Relaxed surfaces of Sc4Sb3S (Cmmm)

Miller indices refer to the conventional cell with roughly a = 8.0 Å, b = 11.3 Å, c = 4.0 Å. A slab's termination, or an adsorbate's site, needn't be the most stable one. Unless it was free, the lattice is the bulk crystal's, which may come from another functional.

A (201) slab (4 S, 12 Sb and 16 Sc atoms), relaxed in PBEsol:
32
Lattice="7.9937 0 0 0.011 7.9937 0 0 0 23.5712" pbc="T T F"
Sb 6.991 2.959 7.239
Sb 2.968 6.987 7.239
Sb 6.988 6.979 7.442
Sc 4.905 1.042 7.691
S 2.963 2.959 7.671
Sc 1.049 4.903 7.691
Sc 4.916 4.91 7.704
Sc 1.022 1.02 7.864
Sc 7.058 2.905 10.249
Sc 2.915 7.054 10.249
Sc 2.91 2.906 10.263
S 0.984 0.982 10.416
Sc 7.066 7.057 10.442
Sb 4.984 0.984 10.465
Sb 0.991 4.982 10.465
Sb 4.992 4.985 10.454
Sc 0.938 0.937 13.129
Sb 3.013 3.009 13.117
Sb 7.014 3.011 13.106
Sb 3.021 7.009 13.106
S 7.021 7.011 13.156
Sc 5.09 0.939 13.323
Sc 0.946 5.089 13.323
Sc 5.095 5.088 13.308
Sc 6.983 6.973 15.708
Sc 3.088 3.084 15.867
Sc 6.956 3.09 15.88
S 5.042 5.035 15.9
Sc 3.1 6.952 15.88
Sb 1.016 1.015 16.129
Sb 5.037 1.007 16.333
Sb 1.013 5.035 16.333

A (010) slab (3 S, 9 Sb and 12 Sc atoms), relaxed in PBEsol with the first 8 atoms held:
24
Lattice="3.9891 0 0 0 8.0201 0 0 0 29.1373" pbc="T T F"
Sc 1.995 4.01 13.098
Sb 0 2.005 13.215
Sb 0 6.015 13.215
Sc 1.995 0 13.331
S 1.995 0 16.039
Sc 0 1.873 16.039
Sb 1.995 4.01 16.039
Sc 0 6.148 16.039
Sb 0 2.033 7.394
Sb 0 5.988 7.394
Sc 1.995 0 7.709
Sc 1.995 4.01 7.878
Sc 0 2.132 10.347
Sc 0 5.888 10.347
S 1.995 4.01 10.429
Sb 1.995 0 10.478
Sc 1.995 0 18.751
Sb 0 1.997 18.854
Sb 0 6.023 18.854
Sc 1.995 4.01 18.956
Sc 0 2.126 21.595
Sc 0 5.895 21.595
S 1.995 4.01 21.656
Sb 1.995 0 21.893
